Relaxed structures: Fm-3m MgO(100) on R-3m GeSb2Te4(0001)

9 cells of MgO(100) on 5 of GeSb2Te4(0001), with [001] along [1-210]; the film is strained by +1.8% and −2.1% in the plane and +0.4% along its normal. The learned potential PET-MAD placed the film on the substrate, for up to three pairs of terminations. DFT then relaxed up to 6 Å on each side of the interface, with the rest of the substrate held and the rest of the film rigid, and the same atoms of each slab alone.

The strained slab of Fm-3m MgO(100) alone (81 Mg and 81 O atoms), relaxed in r2SCAN+rVV10:
162
Lattice="4.2598 0 0 -2.1299 18.4456 0 0 0 30.24" pbc="T T F"
O 1.118 0.675 6.687
Mg 3.248 0.675 6.727
Mg 1.118 2.724 6.727
O 3.248 2.724 6.687
O 1.118 4.774 6.687
Mg 3.248 4.774 6.727
Mg 1.118 6.823 6.727
O 3.248 6.823 6.687
Mg -1.012 8.873 6.727
O 1.118 8.873 6.687
O -1.012 10.922 6.687
Mg 1.118 10.922 6.727
Mg -1.012 12.972 6.727
O 1.118 12.972 6.687
O -1.012 15.021 6.687
Mg 1.118 15.021 6.727
Mg -1.012 17.071 6.727
O 1.118 17.071 6.687
Mg 1.118 0.675 8.81
O 3.248 0.675 8.817
O 1.118 2.724 8.817
Mg 3.248 2.724 8.81
Mg 1.118 4.774 8.81
O 3.248 4.774 8.817
O 1.118 6.823 8.817
Mg 3.248 6.823 8.81
O -1.012 8.873 8.817
Mg 1.118 8.873 8.81
Mg -1.012 10.922 8.81
O 1.118 10.922 8.817
O -1.012 12.972 8.817
Mg 1.118 12.972 8.81
Mg -1.012 15.021 8.81
O 1.118 15.021 8.817
O -1.012 17.071 8.817
Mg 1.118 17.071 8.81
O 1.118 0.675 10.917
Mg 3.248 0.675 10.918
Mg 1.118 2.724 10.918
O 3.248 2.724 10.917
O 1.118 4.774 10.917
Mg 3.248 4.774 10.918
Mg 1.118 6.823 10.918
O 3.248 6.823 10.917
Mg -1.012 8.873 10.918
O 1.118 8.873 10.917
O -1.012 10.922 10.917
Mg 1.118 10.922 10.918
Mg -1.012 12.972 10.918
O 1.118 12.972 10.917
O -1.012 15.021 10.917
Mg 1.118 15.021 10.918
Mg -1.012 17.071 10.918
O 1.118 17.071 10.917
Mg 1.118 0.675 13.021
O 3.248 0.675 13.021
O 1.118 2.725 13.021
Mg 3.248 2.725 13.021
Mg 1.118 4.774 13.021
O 3.248 4.774 13.021
O 1.118 6.824 13.021
Mg 3.248 6.824 13.021
O -1.012 8.873 13.021
Mg 1.118 8.873 13.021
Mg -1.012 10.922 13.021
O 1.118 10.922 13.021
O -1.012 12.972 13.021
Mg 1.118 12.972 13.021
Mg -1.012 15.021 13.021
O 1.118 15.021 13.021
O -1.012 17.071 13.021
Mg 1.118 17.071 13.021
O 1.118 0.675 15.12
Mg 3.248 0.675 15.12
Mg 1.118 2.725 15.12
O 3.248 2.725 15.12
O 1.118 4.774 15.12
Mg 3.248 4.774 15.12
Mg 1.118 6.824 15.12
O 3.248 6.824 15.12
Mg -1.012 8.873 15.12
O 1.118 8.873 15.12
O -1.012 10.922 15.12
Mg 1.118 10.922 15.12
Mg -1.012 12.972 15.12
O 1.118 12.972 15.12
O -1.012 15.021 15.12
Mg 1.118 15.021 15.12
Mg -1.012 17.071 15.12
O 1.118 17.071 15.12
Mg 1.118 0.675 17.22
O 3.248 0.675 17.22
O 1.118 2.725 17.22
Mg 3.248 2.725 17.22
Mg 1.118 4.774 17.22
O 3.248 4.774 17.22
O 1.118 6.824 17.22
Mg 3.248 6.824 17.22
O -1.012 8.873 17.22
Mg 1.118 8.873 17.22
Mg -1.012 10.922 17.22
O 1.118 10.922 17.22
O -1.012 12.972 17.22
Mg 1.118 12.972 17.22
Mg -1.012 15.021 17.22
O 1.118 15.021 17.22
O -1.012 17.071 17.22
Mg 1.118 17.071 17.22
O 1.117 0.674 19.305
Mg 3.246 0.673 19.322
Mg 1.116 2.723 19.322
O 3.247 2.723 19.305
O 1.117 4.772 19.305
Mg 3.246 4.772 19.322
Mg 1.116 6.822 19.322
O 3.247 6.822 19.305
Mg -1.014 8.871 19.322
O 1.117 8.871 19.305
O -1.013 10.921 19.305
Mg 1.116 10.921 19.322
Mg -1.014 12.97 19.322
O 1.117 12.971 19.305
O -1.013 15.02 19.305
Mg 1.116 15.02 19.322
Mg -1.014 17.069 19.322
O 1.117 17.07 19.305
Mg 1.118 0.672 21.418
O 3.246 0.673 21.399
O 1.116 2.722 21.399
Mg 3.248 2.721 21.418
Mg 1.118 4.771 21.418
O 3.246 4.772 21.399
O 1.116 6.821 21.399
Mg 3.248 6.821 21.418
O -1.014 8.871 21.399
Mg 1.118 8.87 21.418
Mg -1.012 10.92 21.418
O 1.116 10.92 21.399
O -1.014 12.97 21.399
Mg 1.118 12.969 21.418
Mg -1.012 15.018 21.418
O 1.116 15.019 21.399
O -1.014 17.069 21.399
Mg 1.118 17.068 21.418
O 1.117 0.672 23.524
Mg 3.248 0.671 23.508
Mg 1.118 2.721 23.508
O 3.247 2.721 23.524
O 1.117 4.771 23.524
Mg 3.248 4.77 23.508
Mg 1.118 6.82 23.508
O 3.247 6.821 23.524
Mg -1.012 8.87 23.508
O 1.117 8.87 23.524
O -1.012 10.92 23.524
Mg 1.118 10.919 23.508
Mg -1.012 12.969 23.508
O 1.117 12.969 23.524
O -1.012 15.019 23.524
Mg 1.118 15.018 23.508
Mg -1.012 17.067 23.508
O 1.117 17.068 23.524
